Relaxed surfaces of SrNa2TeI2 (Pmmn)

Miller indices refer to the conventional cell with roughly a = 4.6 Å, b = 6.5 Å, c = 13.8 Å. A slab's termination, or an adsorbate's site, needn't be the most stable one. Unless it was free, the lattice is the bulk crystal's, which may come from another functional.

A (001) slab (4 I, 4 Na, 2 Sr and 2 Te atoms), relaxed in r2SCAN+rVV10 with the first 4 atoms held:
12
Lattice="4.644 0 0 0 6.5248 0 0 0 26.9786" pbc="T T F"
I 3.483 1.631 12.138
Na 3.483 4.894 12.335
Te 1.161 4.894 14.478
Sr 1.161 1.631 14.641
I 3.483 1.631 7.657
Na 3.483 4.894 7.973
Na 1.161 1.631 9.746
I 1.161 4.894 9.981
Sr 3.483 4.894 16.829
Te 3.483 1.631 16.93
Na 1.161 1.631 18.893
I 1.161 4.894 19.271

A (103) slab (16 I, 16 Na, 8 Sr and 8 Te atoms), relaxed in r2SCAN+rVV10:
48
Lattice="6.5248 0 0 0 19.5558 0 0 0 25.3758" pbc="T T F"
Te 1.631 9.598 7.571
Te 4.894 12.983 7.59
I 4.894 6.252 7.679
Sr 1.631 12.871 7.731
I 1.631 3.047 7.837
Sr 4.894 9.734 7.792
I 4.894 19.343 7.85
Na 4.894 2.973 7.923
Na 1.631 6.399 7.947
I 1.631 16.229 7.859
Na 4.894 16.065 7.979
Na 1.631 19.453 8.085
Na 4.894 12.826 10.79
Sr 1.631 9.532 10.878
Te 1.631 6.27 11.032
Te 4.894 9.661 11.032
Na 4.894 19.275 11.018
I 4.894 2.97 11.088
Na 1.631 3.105 11.137
Sr 4.894 6.389 11.078
I 1.631 12.939 11.06
I 4.894 16.106 11.131
Na 1.631 16.217 11.068
I 1.631 19.376 11.205
Na 4.894 9.539 14.238
I 4.894 12.824 14.171
I 1.631 16.093 14.244
Te 1.631 2.983 14.344
Sr 1.631 6.255 14.298
Te 4.894 6.374 14.344
I 1.631 9.674 14.287
Na 4.894 15.982 14.308
I 4.894 19.261 14.316
Na 1.631 12.925 14.358
Sr 4.894 3.112 14.498
Na 1.631 19.374 14.586
Na 4.894 12.747 17.291
Na 4.894 6.245 17.428
Na 1.631 16.135 17.397
I 4.894 9.597 17.538
Na 1.631 9.671 17.452
I 1.631 12.857 17.526
I 4.894 15.97 17.517
Sr 1.631 2.91 17.583
Sr 4.894 19.329 17.645
I 1.631 6.392 17.697
Te 4.894 3.046 17.805
Te 1.631 19.216 17.786

A (010) slab (8 I, 8 Na, 4 Sr and 4 Te atoms), relaxed in r2SCAN+rVV10:
24
Lattice="4.644 0 0 0 13.7233 0 0 0 25.1872" pbc="T T F"
I 3.483 3.54 7.552
Te 3.483 12.57 7.61
I 3.483 8.008 7.738
Na 1.161 10.455 7.708
Sr 1.161 1.036 7.795
Na 1.161 5.895 7.915
Na 3.483 3.365 10.93
Na 3.483 7.896 10.915
Sr 3.483 12.653 10.906
Te 1.161 1.235 10.993
I 1.161 5.697 11.029
I 1.161 10.172 10.967
I 3.483 3.551 14.22
I 3.483 8.026 14.158
Te 3.483 12.489 14.195
Sr 1.161 1.07 14.281
Na 1.161 5.828 14.272
Na 1.161 10.359 14.257
Na 3.483 7.828 17.272
I 1.161 5.715 17.449
Sr 3.483 12.687 17.392
Na 3.483 3.268 17.48
Te 1.161 1.153 17.577
I 1.161 10.184 17.635

A (102) slab (12 I, 12 Na, 6 Sr and 6 Te atoms), relaxed in r2SCAN+rVV10:
36
Lattice="6.5248 0 0 0 16.5709 0 0 0 26.3" pbc="T T F"
I 4.894 3.854 7.743
Na 1.631 3.854 7.998
I 1.631 0.839 8.434
Na 4.894 0.787 8.54
Te 4.894 14.268 8.784
Sr 1.631 14.158 8.988
Te 1.631 10.956 9.476
Sr 4.894 11.134 9.61
I 4.894 7.784 10.241
Na 1.631 7.981 10.483
Na 4.894 4.588 10.78
I 1.631 4.735 10.952
I 4.894 1.477 11.637
Na 1.631 1.577 11.555
Na 4.894 14.78 11.941
I 1.631 14.939 12.237
Sr 1.631 11.576 12.745
Te 4.894 11.727 12.779
Te 1.631 8.4 13.521
Sr 4.894 8.551 13.555
I 4.894 5.188 14.063
Na 1.631 5.347 14.359
Na 4.894 1.979 14.745
I 1.631 2.079 14.663
I 4.894 15.393 15.348
Na 1.631 15.539 15.52
Na 4.894 12.146 15.817
I 1.631 12.343 16.059
Sr 1.631 8.993 16.69
Te 4.894 9.171 16.824
Sr 4.894 5.97 17.312
Te 1.631 5.859 17.516
Na 1.631 2.769 17.76
I 4.894 2.717 17.866
Na 4.894 16.273 18.302
I 1.631 16.273 18.557

A (001) slab (4 I, 4 Na, 2 Sr and 2 Te atoms), relaxed in r2SCAN+rVV10:
12
Lattice="4.644 0 0 0 6.5248 0 0 0 27.095" pbc="T T F"
I 1.161 4.894 7.77
Na 1.161 1.631 7.952
I 3.483 1.631 10.014
Na 3.483 4.894 10.01
Te 1.161 4.894 12.281
Sr 1.161 1.631 12.543
Sr 3.483 4.894 14.552
Te 3.483 1.631 14.814
Na 1.161 1.631 17.085
I 1.161 4.894 17.081
Na 3.483 4.894 19.143
I 3.483 1.631 19.325

A (102) slab (12 I, 12 Na, 6 Sr and 6 Te atoms), relaxed in r2SCAN+rVV10:
36
Lattice="6.5248 0 0 0 16.5709 0 0 0 26.394" pbc="T T F"
Te 1.631 8.101 7.405
Sr 4.894 8.043 7.674
I 4.894 4.855 8.381
Na 1.631 5.173 8.537
I 1.631 1.943 9.15
Na 4.894 1.83 9.335
I 4.894 15.332 9.738
Na 1.631 15.46 9.835
I 1.631 12.324 10.319
Na 4.894 12.219 10.466
Sr 1.631 8.955 10.557
Te 4.894 9.084 10.728
Te 1.631 5.794 11.58
Sr 4.894 5.888 11.641
I 4.894 2.58 12.416
Na 1.631 2.732 12.377
Na 4.894 15.948 12.906
I 1.631 16.065 12.886
I 4.894 12.825 13.508
Na 1.631 12.942 13.488
Na 4.894 9.586 14.017
I 1.631 9.738 13.978
Sr 1.631 6.431 14.753
Te 4.894 6.525 14.814
Te 1.631 3.234 15.666
Sr 4.894 3.363 15.837
Na 1.631 0.1 15.928
I 4.894 16.566 16.075
Na 4.894 13.429 16.558
I 1.631 13.558 16.656
Na 1.631 10.489 17.059
I 4.894 10.375 17.244
Na 4.894 7.146 17.857
I 1.631 7.464 18.013
Sr 1.631 4.276 18.719
Te 4.894 4.218 18.989

A (001) slab (8 I, 8 Na, 4 Sr and 4 Te atoms), relaxed in r2SCAN+rVV10 with the first 13 atoms held:
24
Lattice="4.644 0 0 0 6.5248 0 0 0 40.702" pbc="T T F"
Te 1.161 4.894 14.478
Sr 1.161 1.631 14.641
Sr 3.483 4.894 16.775
Te 3.483 1.631 16.938
Na 1.161 1.631 19.081
I 1.161 4.894 19.279
I 3.483 1.631 21.423
Na 3.483 4.894 21.556
Na 1.161 1.631 23.584
I 1.161 4.894 23.716
I 3.483 1.631 25.861
Na 3.483 4.894 26.058
Te 1.161 4.894 28.201
I 3.483 1.631 7.672
Na 3.483 4.894 8.002
Na 1.161 1.631 9.756
I 1.161 4.894 10.01
I 3.483 1.631 12.14
Na 3.483 4.894 12.372
Sr 1.161 1.631 28.326
Sr 3.483 4.894 30.546
Te 3.483 1.631 30.62
Na 1.161 1.631 32.582
I 1.161 4.894 32.986

A (103) slab (24 I, 24 Na, 12 Sr and 12 Te atoms), relaxed in r2SCAN+rVV10 with the first 24 atoms held:
72
Lattice="6.5248 0 0 0 19.5558 0 0 0 31.8936" pbc="T T F"
Na 4.894 15.984 14.225
I 4.894 19.237 14.218
Te 1.631 2.977 14.256
Sr 1.631 6.244 14.263
Na 4.894 9.516 14.276
I 4.894 12.814 14.315
I 1.631 16.077 14.319
Sr 4.894 3.092 14.372
Te 4.894 6.358 14.379
I 1.631 9.655 14.417
Na 1.631 12.907 14.41
Na 1.631 19.375 14.358
Sr 1.631 2.935 17.522
Na 4.894 6.208 17.535
Na 4.894 12.676 17.484
I 4.894 15.928 17.477
Te 1.631 19.225 17.515
Te 4.894 3.05 17.638
I 4.894 9.506 17.574
I 1.631 12.769 17.578
Na 1.631 16.066 17.617
Sr 4.894 19.339 17.631
I 1.631 6.346 17.676
Na 1.631 9.598 17.668
Te 1.631 9.622 7.648
Te 4.894 12.992 7.641
I 4.894 6.289 7.691
Na 4.894 3.002 7.837
I 1.631 3.074 7.769
Sr 1.631 12.88 7.794
I 4.894 19.355 7.777
Na 1.631 6.429 7.942
Sr 4.894 9.753 7.851
Na 4.894 16.076 7.946
I 1.631 16.233 7.875
Na 1.631 19.466 7.99
Na 4.894 12.833 10.853
I 4.894 2.987 10.99
Te 1.631 6.289 11.018
Sr 1.631 9.548 10.966
Na 4.894 19.28 10.951
Na 1.631 3.123 11.07
Sr 4.894 6.407 11.101
Te 4.894 9.68 11.094
I 1.631 12.951 11.132
I 4.894 16.102 11.107
Na 1.631 16.213 11.113
I 1.631 19.376 11.107
Na 4.894 2.904 20.823
I 4.894 6.207 20.787
Na 4.894 9.37 20.781
I 1.631 9.481 20.787
I 4.894 12.632 20.761
Te 1.631 15.903 20.8
Sr 1.631 19.176 20.792
I 1.631 3.04 20.904
Na 1.631 6.303 20.942
Sr 4.894 16.035 20.928
Te 4.894 19.294 20.876
Na 1.631 12.75 21.041
Na 4.894 6.117 23.904
Na 1.631 9.507 23.948
I 4.894 9.35 24.018
Sr 1.631 15.83 24.043
Na 4.894 19.153 23.952
Na 1.631 3.025 24.057
I 4.894 2.953 24.125
I 1.631 6.228 24.116
Sr 4.894 12.702 24.099
Te 4.894 15.961 24.246
I 1.631 19.294 24.202
Te 1.631 12.591 24.253
